Relaxed structures from a DFT study of Ti at the coincidence interface of Mo(110) with Si-terminated 3C-SiC(111)

They can include metastable forms and reference structures, such as a clean host or a free molecule. Learned potentials proposed many of the starting structures, and made any amorphous part.

A periodic cell (C40Mo69Si40Ti), relaxed in r2SCAN with the first 32 atoms held:
150
Lattice="-2.7286 7.7175 0 -10.9142 0 0 0.1092 -0.5503 23.1472" pbc="T T T"
Si -10.949 0.038 20.033
Si -5.492 0.038 20.033
Si -10.917 6.227 20.016
Si -5.46 6.227 20.016
Si -8.182 1.572 20.094
Si -2.725 1.572 20.094
Si -10.912 3.148 20.081
Si -5.455 3.148 20.081
Si -8.202 4.701 20.083
Si -2.745 4.701 20.083
C -7.278 0.025 20.551
C -1.821 0.025 20.551
C -10.006 4.699 20.576
C -4.549 4.699 20.576
C -12.711 6.24 20.667
C -7.254 6.24 20.667
C -10.028 1.592 20.796
C -4.571 1.592 20.796
C -7.26 3.145 20.77
C -1.803 3.145 20.77
Mo -10.318 -0.107 22.623
Mo -4.861 -0.107 22.623
Mo -8.581 2.448 22.64
Mo -3.124 2.448 22.64
Mo -12.339 5.031 22.587
Mo -6.882 5.031 22.587
Mo -7.63 -0.115 22.688
Mo -2.173 -0.115 22.688
Mo -11.343 2.441 22.689
Mo -5.886 2.441 22.689
Mo -9.587 5.02 22.696
Mo -4.13 5.02 22.696
Mo -9.604 1.71 1.723
Mo -6.87 1.725 1.687
Mo -4.149 1.709 1.723
Mo -1.412 1.725 1.685
Mo -10.549 4.275 1.675
Mo -7.816 4.295 1.714
Mo -5.092 4.275 1.675
Mo -2.361 4.293 1.715
Mo -11.459 6.843 1.714
Mo -5.999 6.844 1.719
Mo -8.699 6.864 1.727
Mo -3.24 6.865 1.724
Mo -10.538 0.423 3.929
Mo -5.078 0.425 3.929
Mo -11.443 2.996 3.93
Mo -8.71 3 3.92
Mo -5.987 2.996 3.93
Mo -3.25 2.998 3.919
Mo -12.342 5.566 3.933
Mo -9.619 5.581 3.945
Mo -6.885 5.564 3.93
Mo -4.163 5.574 3.95
Mo -7.803 0.426 3.958
Mo -2.348 0.42 3.952
Mo -6.894 1.707 6.139
Mo -1.437 1.715 6.14
Mo -10.512 4.276 6.146
Mo -5.052 4.286 6.14
Mo -8.706 6.847 6.148
Mo -11.451 6.858 6.144
Mo -5.985 6.863 6.137
Mo -9.645 1.722 6.154
Mo -4.194 1.727 6.164
Mo -7.794 4.268 6.167
Mo -2.341 4.273 6.158
Mo -3.247 6.854 6.157
Mo -10.607 0.402 8.427
Mo -5.12 0.357 8.415
Mo -7.895 0.464 8.361
Mo -2.432 0.474 8.366
Ti -5.944 2.947 8.442
Mo -11.403 2.98 8.415
Mo -8.727 2.99 8.412
Mo -3.247 2.999 8.413
Mo -12.279 5.489 8.392
Mo -6.824 5.495 8.391
Mo -9.565 5.607 8.404
Mo -4.108 5.613 8.41
Mo -7.117 -0.066 10.619
Mo -1.667 -0.078 10.633
Mo -9.959 1.636 10.627
Mo -4.478 1.618 10.604
Mo -7.365 3.24 10.637
Mo -1.883 3.193 10.636
Mo -10.222 4.628 10.601
Mo -4.727 4.607 10.614
Mo -12.91 6.277 10.638
Mo -7.461 6.261 10.647
Si -8.224 1.594 12.516
Si -2.774 1.587 12.519
Si -10.985 3.135 12.529
Si -5.53 3.131 12.523
Si -8.269 4.684 12.525
Si -2.81 4.691 12.521
Si -10.976 6.232 12.518
Si -5.524 6.226 12.517
Si -10.957 0.06 12.56
Si -5.5 0.062 12.556
C -10.045 1.602 13.139
C -4.591 1.6 13.142
C -1.874 3.139 13.143
C -10.068 4.678 13.146
C -4.611 4.677 13.144
C -7.321 0.055 13.155
C -1.865 0.052 13.154
C -7.328 3.139 13.153
C -12.781 6.228 13.162
C -7.328 6.227 13.16
Si -1.858 0.048 15.043
Si -7.314 0.05 15.044
Si -10.041 1.598 15.038
Si -4.585 1.597 15.04
Si -7.317 3.136 15.039
Si -1.862 3.136 15.036
Si -10.046 4.68 15.039
Si -4.589 4.679 15.037
Si -12.766 6.221 15.046
Si -7.31 6.22 15.044
C -9.123 0.057 15.639
C -3.667 0.056 15.638
C -6.399 1.593 15.648
C -0.942 1.594 15.644
C -9.129 3.139 15.648
C -3.672 3.139 15.648
C -11.854 4.671 15.64
C -6.396 4.673 15.641
C -9.121 6.221 15.643
C -3.664 6.22 15.643
Si -9.112 0.052 17.54
Si -3.655 0.052 17.539
Si -11.845 4.674 17.542
Si -6.387 4.675 17.542
Si -9.117 6.217 17.548
Si -3.659 6.217 17.548
Si -6.394 1.595 17.555
Si -0.937 1.595 17.554
Si -9.121 3.141 17.559
Si -3.664 3.141 17.559
C -10.915 0.053 18.142
C -5.458 0.053 18.143
C -10.935 6.22 18.114
C -5.478 6.22 18.114
C -8.213 1.606 18.174
C -2.756 1.606 18.174
C -10.936 3.125 18.171
C -5.479 3.125 18.171
C -8.185 4.675 18.163
C -2.728 4.675 18.163

A slab (C40Mo69Si40Ti, net moment 2 μB), relaxed in r2SCAN with the first 32 atoms held:
150
Lattice="-2.7286 7.7175 0 -10.9142 0 0 0 0 34.14" pbc="T T F"
Si -5.492 0.038 13.994
Si -0.035 0.038 13.994
Si -10.912 3.148 14.042
Si -5.455 3.148 14.042
Si -8.202 4.701 14.045
Si -2.745 4.701 14.045
Si -10.917 6.227 13.978
Si -5.46 6.227 13.978
Si -8.182 1.572 14.055
Si -2.725 1.572 14.055
C -7.278 0.025 14.513
C -1.821 0.025 14.513
C -10.006 4.699 14.537
C -4.549 4.699 14.537
C -12.711 6.24 14.628
C -7.254 6.24 14.628
C -7.26 3.145 14.731
C -1.803 3.145 14.731
C -10.028 1.592 14.758
C -4.571 1.592 14.758
Mo -12.339 5.031 16.548
Mo -6.882 5.031 16.548
Mo -11.343 2.441 16.65
Mo -8.581 2.448 16.601
Mo -5.886 2.441 16.65
Mo -3.124 2.448 16.601
Mo -13.046 7.61 16.584
Mo -10.358 7.602 16.65
Mo -7.589 7.61 16.584
Mo -4.901 7.602 16.65
Mo -9.587 5.02 16.657
Mo -4.13 5.02 16.657
Si -5.511 0.049 6.503
Si -0.053 0.049 6.503
Si -8.242 1.587 6.505
Si -2.785 1.587 6.505
Si -10.969 3.136 6.502
Si -5.512 3.136 6.501
Si -8.239 4.677 6.5
Si -2.781 4.677 6.501
Si -10.966 6.224 6.502
Si -5.509 6.224 6.502
C -7.318 0.047 7.099
C -1.861 0.047 7.099
C -10.051 1.594 7.1
C -4.594 1.594 7.099
C -7.324 3.131 7.096
C -1.866 3.131 7.096
C -10.049 4.68 7.096
C -4.592 4.68 7.096
C -12.775 6.221 7.095
C -7.318 6.221 7.095
Si -7.311 0.047 8.999
Si -1.854 0.047 8.999
Si -10.044 1.594 9.001
Si -4.587 1.594 9.001
Si -7.317 3.132 8.998
Si -1.86 3.132 8.998
Si -10.041 4.679 8.997
Si -4.584 4.679 8.997
Si -12.766 6.221 8.997
Si -7.309 6.221 8.996
C -9.122 0.054 9.606
C -3.665 0.054 9.605
C -6.401 1.591 9.62
C -0.944 1.591 9.62
C -9.128 3.138 9.62
C -3.671 3.138 9.62
C -11.852 4.671 9.606
C -6.395 4.671 9.606
C -9.117 6.221 9.612
C -3.66 6.221 9.612
Si -9.112 0.05 11.498
Si -3.654 0.05 11.498
Si -6.395 1.593 11.516
Si -0.937 1.593 11.516
Si -9.121 3.14 11.52
Si -3.664 3.14 11.52
Si -11.844 4.675 11.501
Si -6.387 4.675 11.501
Si -9.115 6.217 11.507
Si -3.658 6.217 11.507
C -10.913 0.053 12.111
C -5.456 0.053 12.111
C -8.213 1.605 12.144
C -2.756 1.604 12.143
C -10.937 3.124 12.139
C -5.479 3.124 12.139
C -8.185 4.675 12.132
C -2.728 4.674 12.132
C -10.933 6.219 12.082
C -5.477 6.219 12.082
Mo -9.496 1.162 18.832
Mo -6.76 1.18 18.794
Mo -4.039 1.161 18.835
Mo -1.301 1.18 18.791
Mo -10.44 3.727 18.787
Mo -7.706 3.747 18.821
Mo -4.985 3.728 18.782
Mo -2.247 3.748 18.823
Mo -11.344 6.301 18.823
Mo -8.59 6.314 18.834
Mo -5.891 6.302 18.828
Mo -3.13 6.315 18.838
Mo -11.332 2.453 21.037
Mo -8.599 2.453 21.037
Mo -5.87 2.454 21.039
Mo -3.145 2.452 21.015
Mo -12.23 5.017 21.047
Mo -6.779 5.025 21.028
Mo -13.146 7.598 21.022
Mo -7.703 7.605 21.044
Mo -9.511 5.038 21.052
Mo -4.05 5.031 21.055
Mo -10.422 7.586 21.057
Mo -4.962 7.592 21.061
Mo -9.512 1.164 23.275
Mo -6.782 1.156 23.282
Mo -4.06 1.159 23.273
Mo -1.325 1.166 23.251
Mo -7.694 3.739 23.269
Mo -4.96 3.734 23.252
Mo -2.223 3.745 23.274
Mo -10.417 3.754 23.274
Mo -11.331 6.324 23.285
Mo -8.599 6.302 23.285
Mo -5.884 6.315 23.251
Mo -3.138 6.301 23.266
Mo -5.886 2.447 25.487
Mo -11.314 2.453 25.486
Mo -8.598 2.457 25.473
Mo -3.152 2.462 25.528
Mo -12.234 5.033 25.548
Mo -9.522 5.034 25.507
Mo -6.781 5.025 25.511
Mo -4.06 5.037 25.468
Mo -13.132 7.595 25.503
Mo -10.407 7.591 25.519
Mo -7.689 7.585 25.534
Mo -4.955 7.595 25.477
Mo -3.999 1.139 27.562
Mo -1.275 1.118 27.632
Mo -9.618 1.216 27.617
Mo -6.791 1.314 27.551
Mo -10.384 3.601 27.558
Mo -7.664 3.698 27.587
Mo -2.251 3.729 27.572
Mo -5.807 6.317 27.611
Mo -3.254 6.312 27.613
Ti -4.98 3.771 27.687

A slab (C40Mo69Si40Ti, net moment 1.9 μB), relaxed in r2SCAN with the first 32 atoms held:
150
Lattice="-2.7286 7.7175 0 -10.9142 0 0 0 0 34.14" pbc="T T F"
Si -5.492 0.038 13.994
Si -0.035 0.038 13.994
Si -10.912 3.148 14.042
Si -5.455 3.148 14.042
Si -8.202 4.701 14.045
Si -2.745 4.701 14.045
Si -10.917 6.227 13.978
Si -5.46 6.227 13.978
Si -8.182 1.572 14.055
Si -2.725 1.572 14.055
C -7.278 0.025 14.513
C -1.821 0.025 14.513
C -10.006 4.699 14.537
C -4.549 4.699 14.537
C -12.711 6.24 14.628
C -7.254 6.24 14.628
C -7.26 3.145 14.731
C -1.803 3.145 14.731
C -10.028 1.592 14.758
C -4.571 1.592 14.758
Mo -12.339 5.031 16.548
Mo -6.882 5.031 16.548
Mo -11.343 2.441 16.65
Mo -8.581 2.448 16.601
Mo -5.886 2.441 16.65
Mo -3.124 2.448 16.601
Mo -13.046 7.61 16.584
Mo -10.358 7.602 16.65
Mo -7.589 7.61 16.584
Mo -4.901 7.602 16.65
Mo -9.587 5.02 16.657
Mo -4.13 5.02 16.657
Si -5.511 0.049 6.502
Si -0.054 0.049 6.502
Si -8.242 1.587 6.505
Si -2.785 1.587 6.505
Si -10.969 3.136 6.501
Si -5.512 3.136 6.501
Si -8.239 4.677 6.5
Si -2.781 4.677 6.5
Si -10.966 6.224 6.502
Si -5.509 6.224 6.502
C -7.318 0.047 7.099
C -1.861 0.047 7.099
C -10.051 1.594 7.099
C -4.594 1.594 7.099
C -7.324 3.131 7.096
C -1.867 3.131 7.096
C -10.049 4.68 7.095
C -4.592 4.68 7.095
C -12.776 6.221 7.094
C -7.318 6.221 7.094
Si -7.311 0.047 8.998
Si -1.854 0.047 8.999
Si -10.044 1.594 9.001
Si -4.587 1.594 9.001
Si -7.317 3.132 8.998
Si -1.86 3.132 8.998
Si -10.041 4.679 8.997
Si -4.584 4.679 8.997
Si -12.766 6.221 8.996
Si -7.309 6.221 8.996
C -9.122 0.054 9.605
C -3.665 0.054 9.605
C -6.401 1.59 9.619
C -0.944 1.591 9.62
C -9.128 3.138 9.62
C -3.671 3.137 9.62
C -11.852 4.671 9.606
C -6.395 4.671 9.606
C -9.117 6.221 9.611
C -3.66 6.221 9.612
Si -9.112 0.05 11.498
Si -3.654 0.05 11.498
Si -6.394 1.593 11.516
Si -0.937 1.593 11.516
Si -9.121 3.14 11.52
Si -3.664 3.14 11.52
Si -11.844 4.675 11.501
Si -6.387 4.675 11.5
Si -9.115 6.217 11.507
Si -3.658 6.217 11.507
C -10.913 0.053 12.111
C -5.456 0.053 12.111
C -8.213 1.605 12.143
C -2.756 1.604 12.143
C -10.936 3.124 12.139
C -5.48 3.124 12.139
C -8.185 4.675 12.132
C -2.728 4.675 12.132
C -10.934 6.219 12.082
C -5.477 6.219 12.082
Mo -9.496 1.161 18.831
Mo -6.762 1.177 18.794
Mo -4.041 1.16 18.833
Mo -1.302 1.177 18.792
Mo -10.441 3.726 18.786
Mo -7.707 3.745 18.822
Mo -4.987 3.725 18.782
Mo -2.248 3.746 18.822
Mo -11.346 6.298 18.823
Mo -8.591 6.314 18.834
Mo -5.893 6.297 18.824
Mo -3.131 6.313 18.84
Mo -8.604 2.45 21.033
Mo -11.333 2.451 21.037
Mo -5.868 2.451 21.04
Mo -3.147 2.451 21.017
Mo -12.229 5.015 21.049
Mo -6.782 5.022 21.028
Mo -13.147 7.591 21.028
Mo -7.703 7.598 21.037
Mo -9.516 5.034 21.053
Mo -4.053 5.029 21.051
Mo -10.422 7.586 21.057
Mo -4.97 7.596 21.061
Mo -1.325 1.167 23.249
Mo -6.785 1.148 23.269
Mo -9.514 1.163 23.277
Mo -4.061 1.163 23.285
Mo -10.416 3.749 23.277
Mo -7.694 3.736 23.268
Mo -4.962 3.736 23.254
Mo -2.229 3.746 23.269
Mo -11.334 6.312 23.294
Mo -8.604 6.302 23.289
Mo -5.878 6.314 23.253
Mo -3.143 6.307 23.253
Mo -8.599 2.444 25.463
Mo -5.892 2.444 25.488
Mo -3.148 2.441 25.495
Mo -11.331 2.472 25.507
Mo -12.244 5.045 25.521
Mo -9.514 5.027 25.523
Mo -6.796 5.028 25.494
Mo -4.046 5.018 25.494
Mo -13.141 7.598 25.496
Mo -10.41 7.589 25.526
Mo -7.695 7.579 25.527
Mo -4.961 7.588 25.47
Mo -1.309 1.118 27.626
Mo -9.586 1.216 27.601
Mo -3.985 1.198 27.568
Mo -6.817 1.286 27.564
Mo -10.341 3.594 27.56
Mo -7.603 3.668 27.599
Mo -5.014 3.779 27.625
Mo -5.784 6.282 27.631
Mo -3.301 6.375 27.628
Ti -2.293 3.703 27.669

A slab (C40Mo70Si40Ti), relaxed in r2SCAN with the first 32 atoms held:
151
Lattice="-2.7286 7.7175 0 -10.9142 0 0 0 0 34.14" pbc="T T F"
Si -5.492 0.038 13.994
Si -0.035 0.038 13.994
Si -10.912 3.148 14.042
Si -5.455 3.148 14.042
Si -8.202 4.701 14.045
Si -2.745 4.701 14.045
Si -10.917 6.227 13.978
Si -5.46 6.227 13.978
Si -8.182 1.572 14.055
Si -2.725 1.572 14.055
C -7.278 0.025 14.513
C -1.821 0.025 14.513
C -10.006 4.699 14.537
C -4.549 4.699 14.537
C -12.711 6.24 14.628
C -7.254 6.24 14.628
C -7.26 3.145 14.731
C -1.803 3.145 14.731
C -10.028 1.592 14.758
C -4.571 1.592 14.758
Mo -12.339 5.031 16.548
Mo -6.882 5.031 16.548
Mo -11.343 2.441 16.65
Mo -8.581 2.448 16.601
Mo -5.886 2.441 16.65
Mo -3.124 2.448 16.601
Mo -13.046 7.61 16.584
Mo -10.358 7.602 16.65
Mo -7.589 7.61 16.584
Mo -4.901 7.602 16.65
Mo -9.587 5.02 16.657
Mo -4.13 5.02 16.657
Ti -7.281 6.201 4.779
Si -0.056 0.048 6.509
Si -5.518 0.06 6.471
Si -8.24 1.589 6.516
Si -2.798 1.572 6.513
Si -10.975 3.133 6.507
Si -5.522 3.163 6.509
Si -8.25 4.665 6.464
Si -2.786 4.675 6.507
Si -10.951 6.222 6.509
Si -5.491 6.219 6.457
C -1.858 0.046 7.104
C -7.323 0.052 7.104
C -10.052 1.593 7.098
C -4.607 1.609 7.093
C -7.327 3.13 7.108
C -1.874 3.122 7.088
C -10.056 4.67 7.101
C -4.584 4.685 7.113
C -12.769 6.219 7.086
C -7.326 6.225 7.127
Si -7.309 0.047 9.001
Si -1.855 0.047 8.999
Si -10.044 1.594 9.004
Si -4.591 1.596 8.998
Si -7.317 3.134 9.004
Si -1.863 3.13 8.999
Si -10.041 4.677 8.998
Si -4.583 4.68 9.005
Si -12.765 6.22 8.996
Si -7.307 6.221 8.982
C -9.122 0.053 9.606
C -3.666 0.055 9.604
C -6.402 1.59 9.623
C -0.944 1.591 9.62
C -9.129 3.137 9.623
C -3.672 3.137 9.623
C -11.854 4.67 9.605
C -6.395 4.673 9.611
C -9.117 6.219 9.611
C -3.658 6.223 9.614
Si -9.112 0.05 11.498
Si -3.655 0.051 11.494
Si -6.393 1.593 11.517
Si -0.938 1.594 11.516
Si -9.121 3.14 11.521
Si -3.664 3.139 11.521
Si -11.845 4.674 11.5
Si -6.387 4.675 11.5
Si -9.114 6.217 11.504
Si -3.657 6.218 11.508
C -10.913 0.053 12.113
C -5.456 0.052 12.113
C -8.213 1.604 12.145
C -2.756 1.604 12.145
C -10.937 3.124 12.141
C -5.48 3.124 12.141
C -8.185 4.675 12.134
C -2.728 4.675 12.133
C -10.934 6.219 12.082
C -5.477 6.22 12.083
Mo -9.496 1.16 18.833
Mo -6.761 1.179 18.796
Mo -4.041 1.159 18.834
Mo -1.302 1.177 18.792
Mo -10.441 3.725 18.786
Mo -7.706 3.746 18.821
Mo -4.986 3.727 18.783
Mo -2.249 3.745 18.822
Mo -11.346 6.299 18.824
Mo -8.592 6.313 18.837
Mo -5.893 6.299 18.827
Mo -3.131 6.312 18.839
Mo -11.334 2.451 21.037
Mo -8.604 2.45 21.036
Mo -5.872 2.451 21.038
Mo -3.147 2.45 21.014
Mo -12.229 5.015 21.046
Mo -6.782 5.022 21.03
Mo -13.149 7.593 21.026
Mo -7.702 7.6 21.042
Mo -9.512 5.035 21.053
Mo -4.053 5.028 21.052
Mo -10.423 7.585 21.06
Mo -4.968 7.592 21.059
Mo -6.786 1.149 23.275
Mo -9.514 1.165 23.275
Mo -4.065 1.155 23.276
Mo -1.327 1.166 23.25
Mo -7.693 3.736 23.273
Mo -4.963 3.732 23.254
Mo -2.228 3.745 23.274
Mo -10.419 3.751 23.279
Mo -11.331 6.318 23.285
Mo -8.604 6.298 23.287
Mo -5.882 6.312 23.254
Mo -3.138 6.306 23.256
Mo -8.602 2.449 25.471
Mo -5.891 2.444 25.495
Mo -3.145 2.449 25.511
Mo -11.316 2.457 25.494
Mo -12.245 5.034 25.541
Mo -9.523 5.028 25.523
Mo -6.797 5.028 25.505
Mo -4.064 5.026 25.478
Mo -13.139 7.589 25.504
Mo -10.412 7.59 25.524
Mo -7.691 7.583 25.541
Mo -4.957 7.591 25.48
Mo -1.292 1.12 27.631
Mo -9.601 1.226 27.611
Mo -4 1.184 27.568
Mo -6.817 1.295 27.571
Mo -10.392 3.603 27.568
Mo -7.603 3.672 27.613
Mo -2.292 3.716 27.568
Mo -5.001 3.778 27.63
Mo -5.764 6.288 27.634
Mo -3.257 6.33 27.633

A slab (C40Mo69Si40Ti, net moment 2 μB), relaxed in r2SCAN with the first 32 atoms held:
150
Lattice="-2.7286 7.7175 0 -10.9142 0 0 0 0 34.14" pbc="T T F"
Si -5.492 0.038 13.994
Si -0.035 0.038 13.994
Si -10.912 3.148 14.042
Si -5.455 3.148 14.042
Si -8.202 4.701 14.045
Si -2.745 4.701 14.045
Si -10.917 6.227 13.978
Si -5.46 6.227 13.978
Si -8.182 1.572 14.055
Si -2.725 1.572 14.055
C -7.278 0.025 14.513
C -1.821 0.025 14.513
C -10.006 4.699 14.537
C -4.549 4.699 14.537
C -12.711 6.24 14.628
C -7.254 6.24 14.628
C -7.26 3.145 14.731
C -1.803 3.145 14.731
C -10.028 1.592 14.758
C -4.571 1.592 14.758
Mo -12.339 5.031 16.548
Mo -6.882 5.031 16.548
Mo -11.343 2.441 16.65
Mo -8.581 2.448 16.601
Mo -5.886 2.441 16.65
Mo -3.124 2.448 16.601
Mo -13.046 7.61 16.584
Mo -10.358 7.602 16.65
Mo -7.589 7.61 16.584
Mo -4.901 7.602 16.65
Mo -9.587 5.02 16.657
Mo -4.13 5.02 16.657
Si -5.511 0.048 6.502
Si -0.053 0.048 6.502
Si -8.242 1.587 6.505
Si -2.785 1.587 6.505
Si -10.969 3.136 6.501
Si -5.512 3.136 6.501
Si -8.239 4.677 6.5
Si -2.781 4.677 6.5
Si -10.966 6.224 6.502
Si -5.509 6.224 6.502
C -7.318 0.047 7.099
C -1.861 0.047 7.099
C -10.051 1.594 7.099
C -4.594 1.594 7.099
C -7.324 3.131 7.096
C -1.866 3.131 7.096
C -10.049 4.68 7.095
C -4.592 4.68 7.095
C -12.775 6.221 7.094
C -7.318 6.221 7.094
Si -7.311 0.047 8.999
Si -1.854 0.047 8.999
Si -10.044 1.594 9.001
Si -4.587 1.594 9.001
Si -7.317 3.132 8.998
Si -1.86 3.132 8.998
Si -10.041 4.679 8.997
Si -4.584 4.679 8.997
Si -12.766 6.221 8.996
Si -7.309 6.221 8.996
C -9.122 0.054 9.605
C -3.665 0.054 9.605
C -6.401 1.59 9.619
C -0.944 1.59 9.62
C -9.128 3.137 9.62
C -3.671 3.137 9.62
C -11.852 4.671 9.606
C -6.395 4.671 9.606
C -9.117 6.221 9.611
C -3.66 6.221 9.611
Si -9.112 0.05 11.498
Si -3.654 0.05 11.498
Si -6.394 1.593 11.516
Si -0.937 1.593 11.516
Si -9.121 3.14 11.52
Si -3.663 3.14 11.52
Si -11.844 4.674 11.501
Si -6.387 4.675 11.5
Si -9.115 6.217 11.507
Si -3.657 6.217 11.507
C -10.913 0.052 12.111
C -5.456 0.053 12.111
C -8.213 1.604 12.144
C -2.756 1.604 12.143
C -10.936 3.124 12.139
C -5.479 3.124 12.139
C -8.185 4.675 12.132
C -2.728 4.674 12.132
C -10.933 6.219 12.082
C -5.477 6.219 12.082
Mo -9.496 1.16 18.831
Mo -6.761 1.177 18.796
Mo -4.042 1.159 18.833
Mo -1.303 1.174 18.791
Mo -10.443 3.723 18.786
Mo -7.707 3.745 18.821
Mo -4.987 3.727 18.782
Mo -2.25 3.744 18.822
Mo -11.346 6.297 18.821
Mo -8.593 6.312 18.838
Mo -5.893 6.298 18.825
Mo -3.131 6.313 18.837
Mo -8.604 2.449 21.037
Mo -5.872 2.448 21.037
Mo -3.146 2.448 21.012
Mo -11.33 2.453 21.038
Mo -12.231 5.016 21.043
Mo -6.782 5.02 21.033
Mo -13.151 7.59 21.022
Mo -7.701 7.598 21.046
Mo -9.512 5.036 21.052
Mo -4.057 5.025 21.052
Mo -10.425 7.587 21.063
Mo -4.967 7.593 21.056
Mo -6.786 1.147 23.275
Mo -9.511 1.171 23.284
Mo -4.068 1.152 23.279
Mo -1.329 1.16 23.25
Mo -7.692 3.735 23.268
Mo -4.959 3.73 23.251
Mo -2.231 3.745 23.269
Mo -10.424 3.751 23.271
Mo -11.333 6.32 23.285
Mo -8.608 6.3 23.282
Mo -5.881 6.303 23.258
Mo -3.138 6.31 23.256
Mo -3.151 2.441 25.504
Mo -11.324 2.463 25.492
Mo -8.603 2.457 25.472
Mo -5.915 2.452 25.519
Mo -12.251 5.039 25.521
Mo -9.515 5.02 25.526
Mo -6.787 5.041 25.481
Mo -4.061 5.022 25.479
Mo -13.135 7.588 25.504
Mo -10.407 7.589 25.527
Mo -7.688 7.578 25.54
Mo -4.949 7.596 25.478
Mo -6.777 1.245 27.547
Mo -1.31 1.118 27.624
Mo -3.996 1.169 27.575
Mo -9.545 1.259 27.577
Mo -10.466 3.635 27.552
Mo -2.296 3.71 27.557
Mo -4.994 3.776 27.619
Mo -5.739 6.265 27.643
Mo -3.239 6.346 27.629
Ti -7.663 3.756 27.668

A slab (C40Mo69Si40Ti, net moment 2 μB), relaxed in r2SCAN with the first 32 atoms held:
150
Lattice="-2.7286 7.7175 0 -10.9142 0 0 0 0 34.14" pbc="T T F"
Si -5.492 0.038 13.994
Si -0.035 0.038 13.994
Si -10.912 3.148 14.042
Si -5.455 3.148 14.042
Si -8.202 4.701 14.045
Si -2.745 4.701 14.045
Si -10.917 6.227 13.978
Si -5.46 6.227 13.978
Si -8.182 1.572 14.055
Si -2.725 1.572 14.055
C -7.278 0.025 14.513
C -1.821 0.025 14.513
C -10.006 4.699 14.537
C -4.549 4.699 14.537
C -12.711 6.24 14.628
C -7.254 6.24 14.628
C -7.26 3.145 14.731
C -1.803 3.145 14.731
C -10.028 1.592 14.758
C -4.571 1.592 14.758
Mo -12.339 5.031 16.548
Mo -6.882 5.031 16.548
Mo -11.343 2.441 16.65
Mo -8.581 2.448 16.601
Mo -5.886 2.441 16.65
Mo -3.124 2.448 16.601
Mo -13.046 7.61 16.584
Mo -10.358 7.602 16.65
Mo -7.589 7.61 16.584
Mo -4.901 7.602 16.65
Mo -9.587 5.02 16.657
Mo -4.13 5.02 16.657
Si -5.511 0.049 6.502
Si -0.054 0.049 6.502
Si -8.242 1.587 6.505
Si -2.785 1.587 6.505
Si -10.969 3.136 6.501
Si -5.512 3.136 6.501
Si -8.239 4.677 6.5
Si -2.781 4.677 6.5
Si -10.966 6.224 6.502
Si -5.509 6.224 6.502
C -7.318 0.047 7.099
C -1.861 0.047 7.099
C -10.051 1.594 7.099
C -4.594 1.594 7.099
C -7.324 3.131 7.096
C -1.866 3.131 7.096
C -10.049 4.68 7.095
C -4.592 4.68 7.095
C -12.775 6.221 7.095
C -7.318 6.221 7.094
Si -7.311 0.047 8.999
Si -1.854 0.047 8.999
Si -10.044 1.594 9.001
Si -4.587 1.594 9.001
Si -7.317 3.132 8.998
Si -1.86 3.132 8.998
Si -10.041 4.679 8.997
Si -4.584 4.679 8.997
Si -12.766 6.221 8.996
Si -7.309 6.221 8.996
C -9.122 0.054 9.606
C -3.665 0.054 9.605
C -6.401 1.59 9.62
C -0.944 1.59 9.62
C -9.128 3.138 9.62
C -3.671 3.137 9.62
C -11.852 4.671 9.606
C -6.395 4.671 9.606
C -9.117 6.221 9.612
C -3.66 6.221 9.612
Si -9.112 0.05 11.498
Si -3.654 0.05 11.498
Si -6.394 1.593 11.516
Si -0.937 1.593 11.516
Si -9.121 3.14 11.52
Si -3.663 3.14 11.52
Si -11.844 4.675 11.501
Si -6.387 4.675 11.5
Si -9.114 6.217 11.507
Si -3.657 6.217 11.507
C -10.913 0.053 12.111
C -5.456 0.053 12.111
C -8.213 1.605 12.144
C -2.756 1.604 12.143
C -10.936 3.124 12.139
C -5.48 3.124 12.139
C -8.185 4.675 12.132
C -2.728 4.674 12.132
C -10.933 6.219 12.082
C -5.477 6.219 12.082
Mo -9.498 1.159 18.833
Mo -6.762 1.178 18.794
Mo -4.041 1.16 18.833
Mo -1.303 1.176 18.793
Mo -10.441 3.726 18.784
Mo -7.708 3.745 18.818
Mo -4.988 3.728 18.783
Mo -2.248 3.744 18.823
Mo -11.347 6.298 18.823
Mo -8.591 6.314 18.837
Mo -5.893 6.299 18.829
Mo -3.132 6.312 18.838
Mo -11.335 2.447 21.042
Mo -8.605 2.451 21.035
Mo -5.873 2.453 21.037
Mo -3.15 2.451 21.012
Mo -12.229 5.013 21.045
Mo -6.782 5.026 21.034
Mo -13.149 7.591 21.026
Mo -7.704 7.601 21.042
Mo -9.511 5.034 21.053
Mo -4.051 5.028 21.05
Mo -10.423 7.584 21.059
Mo -4.967 7.593 21.058
Mo -1.329 1.171 23.24
Mo -5.883 6.305 23.245
Mo -6.79 1.149 23.272
Mo -9.512 1.163 23.275
Mo -4.065 1.157 23.276
Mo -7.696 3.733 23.274
Mo -4.967 3.73 23.251
Mo -2.227 3.747 23.267
Mo -10.419 3.752 23.278
Mo -11.329 6.317 23.283
Mo -8.606 6.299 23.292
Mo -3.141 6.304 23.257
Mo -8.605 2.448 25.47
Mo -5.897 2.44 25.494
Mo -11.324 2.45 25.488
Mo -3.149 2.466 25.508
Mo -12.238 5.035 25.546
Mo -9.526 5.023 25.52
Mo -6.788 5.03 25.505
Mo -4.063 5.009 25.475
Mo -13.137 7.588 25.501
Mo -10.416 7.591 25.526
Mo -7.697 7.576 25.537
Ti -4.953 7.586 25.465
Mo -3.984 1.176 27.546
Mo -1.293 1.129 27.63
Mo -9.618 1.216 27.618
Mo -6.832 1.295 27.566
Mo -10.392 3.598 27.562
Mo -7.612 3.664 27.613
Mo -2.28 3.716 27.576
Mo -5.004 3.786 27.637
Mo -5.772 6.253 27.644
Mo -3.267 6.329 27.613
